Relaxed structures: P21/m MoTe2(001) on F-43m BeTe(110)

5 cells of MoTe2(001) on 5 of BeTe(110), with [120] along [1-11]; the film is strained by +4.1% and −2.3% in the plane and −0.9% along its normal. The learned potential PET-MAD placed the film on the substrate, for up to three pairs of terminations. DFT then relaxed up to 6 Å on each side of the interface, with the rest of the substrate held and the rest of the film rigid, and the same atoms of each slab alone.

The interface (50 Be, 20 Mo and 90 Te atoms), relaxed in r2SCAN+rVV10:
160
Lattice="-7.983 5.6448 0 -3.9915 -11.2897 0 0 0 46.08" pbc="T T F"
Te -3.986 -9.989 6.788
Te -7.978 -4.344 6.788
Te -3.986 -4.344 6.788
Te -7.978 1.301 6.788
Te -3.986 1.301 6.788
Be -5.982 -8.877 7.429
Be -9.974 -3.232 7.429
Be -5.982 -3.232 7.429
Be -1.99 -3.232 7.429
Be -5.982 2.413 7.429
Be -3.989 -11.277 8.869
Be -7.981 -5.632 8.869
Be -3.989 -5.632 8.869
Be -7.981 0.013 8.869
Be -3.989 0.013 8.869
Te -9.976 -7.053 8.952
Te -5.985 -7.053 8.952
Te -9.976 -1.408 8.952
Te -5.985 -1.408 8.952
Te -1.993 -1.408 8.952
Te -3.99 -9.89 10.916
Be -5.985 -8.478 10.943
Te -7.981 -4.246 10.916
Te -3.989 -4.246 10.916
Be -9.977 -2.833 10.943
Be -5.985 -2.833 10.943
Be -1.994 -2.833 10.943
Te -7.981 1.399 10.916
Te -3.989 1.399 10.916
Be -5.985 2.812 10.943
Te -5.987 -7.056 12.913
Be -7.983 -5.645 12.913
Be -3.991 -5.645 12.913
Te -9.979 -1.411 12.913
Te -5.987 -1.411 12.913
Te -1.996 -1.411 12.913
Be -7.983 0 12.913
Be -3.991 0 12.913
Be 0 0 12.913
Te -5.987 4.234 12.913
Te -3.991 -9.879 14.908
Be -5.987 -8.467 14.908
Te -7.983 -4.234 14.908
Te -3.991 -4.234 14.908
Be -9.979 -2.822 14.908
Be -5.987 -2.822 14.908
Be -1.996 -2.822 14.908
Te -7.983 1.411 14.908
Te -3.991 1.411 14.908
Be -5.987 2.822 14.908
Te -5.987 -7.056 16.904
Be -7.983 -5.645 16.904
Be -3.991 -5.645 16.904
Te -9.979 -1.411 16.904
Te -5.987 -1.411 16.904
Te -1.996 -1.411 16.904
Be -7.983 0 16.904
Be -3.991 0 16.904
Be 0 0 16.904
Te -5.987 4.234 16.904
Te -3.991 -9.879 18.9
Be -5.987 -8.467 18.9
Te -7.983 -4.234 18.9
Te -3.991 -4.234 18.9
Be -9.979 -2.822 18.9
Be -5.987 -2.822 18.9
Be -1.996 -2.822 18.9
Te -7.983 1.411 18.9
Te -3.991 1.411 18.9
Be -5.987 2.822 18.9
Te -5.989 -7.065 20.908
Be -7.981 -5.651 20.879
Be -3.995 -5.645 20.883
Te -9.978 -1.414 20.886
Te -5.987 -1.42 20.909
Te -2.001 -1.425 20.906
Be -7.981 -0.002 20.88
Be -3.993 0 20.886
Be -0.009 -0.007 20.877
Te -5.99 4.227 20.903
Te -4.001 -9.864 22.87
Te -7.979 -4.231 22.879
Te -3.994 -4.22 22.891
Be -9.98 -2.824 22.888
Te -7.984 1.423 22.885
Te -3.998 1.429 22.891
Be -5.994 2.846 22.944
Be -5.994 -8.441 22.958
Be -5.99 -2.8 22.955
Be -1.996 -2.804 22.951
Be -7.99 -6.024 24.437
Be -4.006 -6.032 24.423
Be -7.977 -0.386 24.421
Be -4.001 -0.368 24.442
Be -7.984 5.289 24.426
Te -9.984 -1.54 24.95
Te -1.992 -1.489 25.023
Te -6.004 4.142 25.031
Te -5.995 -7.156 25.062
Te -5.988 -1.513 25.052
Te -8.31 -7.693 28.527
Te -9.123 -4.299 28.504
Te -2.767 -3.188 28.524
Te -3.553 0.214 28.5
Te -9.902 -0.898 28.59
Te -4.769 -8.799 29.099
Te -5.57 -5.414 29.106
Te -6.384 -2.045 29.131
Te -7.187 1.367 29.096
Te -7.977 4.748 29.078
Mo -2.498 -1.308 30.442
Mo -8.076 -5.826 30.455
Mo -1.699 -4.657 30.495
Mo -8.864 -2.485 30.486
Mo -3.282 2.052 30.458
Mo -10.779 -4.559 30.641
Mo -5.199 -0.025 30.639
Mo -5.993 3.359 30.638
Mo -3.596 -6.819 30.672
Mo -4.391 -3.445 30.667
Te -6.105 -7.226 31.974
Te -6.892 -3.846 31.998
Te -7.695 -0.446 31.977
Te -1.307 0.675 31.97
Te -8.487 2.961 31.983
Te -9.724 -6.081 32.584
Te -3.348 -4.957 32.617
Te -10.538 -2.707 32.602
Te -4.142 -1.554 32.581
Te -4.955 1.827 32.581
Te -6.222 -9.031 35.532
Te -7.02 -5.645 35.532
Te -7.818 -2.258 35.532
Te -1.432 -1.129 35.532
Te -8.617 1.129 35.532
Te -3.401 -6.78 36.14
Te -10.585 -4.522 36.14
Te -4.199 -3.394 36.14
Te -4.997 -0.007 36.14
Te -5.796 3.38 36.14
Mo -7.297 -7.499 37.468
Mo -8.095 -4.112 37.468
Mo -1.708 -2.983 37.468
Mo -8.893 -0.725 37.468
Mo -2.507 0.404 37.468
Mo -4.572 -8.817 37.655
Mo -5.37 -5.43 37.655
Mo -6.169 -2.043 37.655
Mo -6.967 1.344 37.655
Mo -7.765 4.731 37.655
Te -9.263 -6.147 39.019
Te -2.877 -5.018 39.019
Te -10.062 -2.761 39.019
Te -3.675 -1.632 39.019
Te -4.473 1.755 39.019
Te -4.856 -10.674 39.594
Te -5.654 -7.287 39.594
Te -6.452 -3.9 39.594
Te -7.251 -0.513 39.594
Te -8.049 2.873 39.594

The strained slab of P21/m MoTe2(001) alone (20 Mo and 40 Te atoms), relaxed in r2SCAN+rVV10:
60
Lattice="-7.983 5.6448 0 -3.9915 -11.2897 0 0 0 24" pbc="T T F"
Te -8.324 -7.692 6.514
Te -9.122 -4.305 6.514
Te -2.736 -3.176 6.514
Te -9.921 -0.918 6.514
Te -3.534 0.211 6.514
Te -4.786 -8.8 7.089
Te -5.585 -5.413 7.089
Te -6.383 -2.026 7.089
Te -7.181 1.361 7.089
Te -7.979 4.747 7.089
Mo -8.074 -5.842 8.455
Mo -1.687 -4.713 8.455
Mo -8.872 -2.455 8.455
Mo -2.486 -1.326 8.455
Mo -3.284 2.061 8.455
Mo -3.605 -6.807 8.635
Mo -10.789 -4.549 8.635
Mo -4.403 -3.42 8.635
Mo -5.201 -0.033 8.635
Mo -5.999 3.354 8.635
Te -6.096 -7.234 9.967
Te -6.895 -3.847 9.967
Te -7.693 -0.46 9.967
Te -1.307 0.669 9.967
Te -8.491 2.927 9.967
Te -9.749 -6.085 10.575
Te -3.363 -4.956 10.575
Te -10.547 -2.698 10.575
Te -4.161 -1.569 10.575
Te -4.959 1.818 10.575
Te -6.325 -9.048 13.392
Te -7.123 -5.661 13.392
Te -7.922 -2.274 13.392
Te -1.535 -1.145 13.392
Te -8.72 1.113 13.392
Te -3.504 -6.797 14.001
Te -10.689 -4.539 14.001
Te -4.302 -3.41 14.001
Te -5.101 -0.023 14.001
Te -5.899 3.364 14.001
Mo -7.4 -7.515 15.329
Mo -8.198 -4.128 15.329
Mo -1.812 -2.999 15.329
Mo -8.996 -0.742 15.329
Mo -2.61 0.387 15.329
Mo -4.675 -8.834 15.516
Mo -5.473 -5.447 15.516
Mo -6.272 -2.06 15.516
Mo -7.07 1.327 15.516
Mo -7.868 4.714 15.516
Te -9.366 -6.164 16.879
Te -2.98 -5.035 16.879
Te -10.165 -2.777 16.879
Te -3.778 -1.648 16.879
Te -4.577 1.739 16.879
Te -5.757 -7.304 17.454
Te -6.556 -3.917 17.454
Te -7.354 -0.53 17.454
Te -0.967 0.599 17.454
Te -8.152 2.857 17.454

The interface (50 Be, 20 Mo and 90 Te atoms), relaxed in r2SCAN+rVV10:
160
Lattice="-7.983 5.6448 0 -3.9915 -11.2897 0 0 0 46.08" pbc="T T F"
Te -3.986 -9.989 6.792
Te -7.978 -4.344 6.792
Te -3.986 -4.344 6.792
Te -7.978 1.301 6.792
Te -3.986 1.301 6.792
Be -5.982 -8.877 7.433
Be -9.974 -3.232 7.433
Be -5.982 -3.232 7.433
Be -1.99 -3.232 7.433
Be -5.982 2.413 7.433
Be -3.989 -11.277 8.873
Be -7.981 -5.632 8.873
Be -3.989 -5.632 8.873
Be -7.981 0.013 8.873
Be -3.989 0.013 8.873
Te -9.976 -7.053 8.956
Te -5.985 -7.053 8.956
Te -9.976 -1.408 8.956
Te -5.985 -1.408 8.956
Te -1.993 -1.408 8.956
Te -3.99 -9.89 10.92
Be -5.985 -8.478 10.947
Te -7.981 -4.246 10.92
Te -3.989 -4.246 10.92
Be -9.977 -2.833 10.947
Be -5.985 -2.833 10.947
Be -1.994 -2.833 10.947
Te -7.981 1.399 10.92
Te -3.989 1.399 10.92
Be -5.985 2.812 10.947
Te -5.987 -7.056 12.917
Be -7.983 -5.645 12.917
Be -3.991 -5.645 12.917
Te -9.979 -1.411 12.917
Te -5.987 -1.411 12.917
Te -1.996 -1.411 12.917
Be -7.983 0 12.917
Be -3.991 0 12.917
Be 0 0 12.917
Te -5.987 4.234 12.917
Te -3.991 -9.879 14.913
Be -5.987 -8.467 14.913
Te -7.983 -4.234 14.913
Te -3.991 -4.234 14.913
Be -9.979 -2.822 14.913
Be -5.987 -2.822 14.913
Be -1.996 -2.822 14.913
Te -7.983 1.411 14.913
Te -3.991 1.411 14.913
Be -5.987 2.822 14.913
Te -5.987 -7.056 16.908
Be -7.983 -5.645 16.908
Be -3.991 -5.645 16.908
Te -9.979 -1.411 16.908
Te -5.987 -1.411 16.908
Te -1.996 -1.411 16.908
Be -7.983 0 16.908
Be -3.991 0 16.908
Be 0 0 16.908
Te -5.987 4.234 16.908
Te -3.991 -9.879 18.904
Be -5.987 -8.467 18.904
Te -7.983 -4.234 18.904
Te -3.991 -4.234 18.904
Be -9.979 -2.822 18.904
Be -5.987 -2.822 18.904
Be -1.996 -2.822 18.904
Te -7.983 1.411 18.904
Te -3.991 1.411 18.904
Be -5.987 2.822 18.904
Te -5.986 -7.065 20.912
Be -7.981 -5.649 20.882
Be -3.992 -5.647 20.888
Te -9.982 -1.424 20.909
Te -5.989 -1.42 20.904
Te -1.996 -1.421 20.911
Be -7.99 -0.009 20.877
Be -3.989 -0.009 20.879
Be -0.002 -0.003 20.884
Te -5.987 4.229 20.889
Te -3.993 -9.87 22.89
Te -7.984 -4.227 22.886
Te -3.995 -4.217 22.889
Be -9.979 -2.81 22.949
Be -5.995 -2.808 22.936
Te -7.993 1.433 22.861
Te -3.984 1.414 22.875
Be -5.983 2.817 22.89
Be -5.986 -8.451 22.954
Be -2.002 -2.795 22.961
Be -7.973 -6.037 24.422
Be -3.997 -6.018 24.435
Be -7.986 -0.354 24.408
Be -3.995 -0.38 24.43
Be -7.993 5.249 24.418
Te -5.982 -7.165 25.05
Te -9.969 -1.489 25.015
Te -6.009 -1.5 25.009
Te -5.985 4.096 24.954
Te -2.004 -1.51 25.063
Te -3.785 -5.304 28.499
Te -10.997 -3.069 28.528
Te -4.54 -1.919 28.527
Te -5.371 1.47 28.509
Te -10.187 -6.415 28.574
Te -6.554 -7.577 29.121
Te -7.343 -4.204 29.087
Te -8.13 -0.818 29.081
Te -1.744 0.324 29.116
Te -8.921 2.576 29.099
Mo -4.833 -3.781 30.45
Mo -5.631 -0.397 30.448
Mo -4.046 -7.152 30.451
Mo -11.24 -4.882 30.503
Mo -6.429 2.98 30.468
Mo -2.128 -5.068 30.638
Mo -9.317 -2.804 30.647
Mo -8.524 -6.17 30.68
Mo -2.919 -1.676 30.664
Mo -3.733 1.722 30.659
Te -5.226 -9.142 31.994
Te -6.007 -5.763 31.982
Te -6.807 -2.384 31.967
Te -7.611 0.993 31.971
Te -8.405 4.381 31.994
Te -9.573 -4.644 32.616
Te -3.19 -3.545 32.585
Te -10.379 -1.273 32.582
Te -3.998 -0.15 32.592
Te -4.796 3.24 32.605
Te -6.045 -7.615 35.497
Te -6.844 -4.228 35.497
Te -7.642 -0.841 35.497
Te -1.255 0.288 35.497
Te -8.44 2.546 35.497
Te -9.668 -6.472 36.104
Te -3.282 -5.343 36.104
Te -10.466 -3.085 36.104
Te -4.08 -1.956 36.104
Te -4.878 1.431 36.104
Mo -4.977 -9.145 37.435
Mo -5.776 -5.758 37.435
Mo -6.574 -2.371 37.435
Mo -7.372 1.016 37.435
Mo -8.171 4.402 37.435
Mo -7.7 -7.822 37.625
Mo -8.498 -4.435 37.625
Mo -2.112 -3.306 37.625
Mo -9.296 -1.048 37.625
Mo -2.91 0.081 37.625
Te -3.804 -7.102 38.982
Te -10.988 -4.844 38.982
Te -4.602 -3.715 38.982
Te -5.4 -0.329 38.982
Te -6.198 3.058 38.982
Te -6.617 -9.354 39.565
Te -7.415 -5.967 39.565
Te -8.213 -2.58 39.565
Te -1.827 -1.451 39.565
Te -9.012 0.807 39.565

The strained slab of P21/m MoTe2(001) alone (20 Mo and 40 Te atoms), relaxed in r2SCAN+rVV10:
60
Lattice="-7.983 5.6448 0 -3.9915 -11.2897 0 0 0 24" pbc="T T F"
Te -10.179 -6.429 6.501
Te -3.794 -5.3 6.5
Te -10.979 -3.041 6.501
Te -4.592 -1.912 6.501
Te -5.391 1.474 6.5
Te -6.551 -7.582 7.086
Te -7.348 -4.196 7.082
Te -8.148 -0.809 7.087
Te -1.76 0.32 7.084
Te -8.945 2.579 7.084
Mo -4.055 -7.152 8.438
Mo -11.24 -4.896 8.438
Mo -4.853 -3.766 8.437
Mo -5.652 -0.379 8.438
Mo -6.449 3.008 8.437
Mo -8.531 -6.176 8.64
Mo -2.144 -5.049 8.639
Mo -9.327 -2.8 8.639
Mo -2.941 -1.666 8.639
Mo -3.739 1.718 8.639
Te -5.227 -9.142 9.961
Te -6.026 -5.754 9.961
Te -6.824 -2.368 9.96
Te -0.437 -1.24 9.961
Te -7.622 1.02 9.96
Te -9.603 -4.655 10.576
Te -3.215 -3.526 10.575
Te -10.396 -1.268 10.571
Te -4.012 -0.14 10.574
Te -4.808 3.248 10.571
Te -6.208 -7.652 13.389
Te -7.006 -4.266 13.389
Te -7.805 -0.879 13.389
Te -1.418 0.25 13.389
Te -8.603 2.508 13.389
Te -9.831 -6.51 13.997
Te -3.444 -5.381 13.997
Te -10.629 -3.123 13.997
Te -4.243 -1.994 13.997
Te -5.041 1.393 13.997
Mo -5.14 -9.183 15.328
Mo -5.938 -5.796 15.328
Mo -6.737 -2.409 15.328
Mo -7.535 0.978 15.328
Mo -8.333 4.365 15.328
Mo -7.863 -7.859 15.517
Mo -8.661 -4.473 15.517
Mo -2.275 -3.344 15.517
Mo -9.459 -1.086 15.517
Mo -3.073 0.043 15.517
Te -3.966 -7.14 16.874
Te -11.151 -4.882 16.874
Te -4.764 -3.753 16.874
Te -5.563 -0.366 16.874
Te -6.361 3.021 16.874
Te -7.578 -6.005 17.457
Te -8.376 -2.618 17.457
Te -1.99 -1.489 17.457
Te -9.174 0.769 17.457
Te -2.788 1.898 17.457
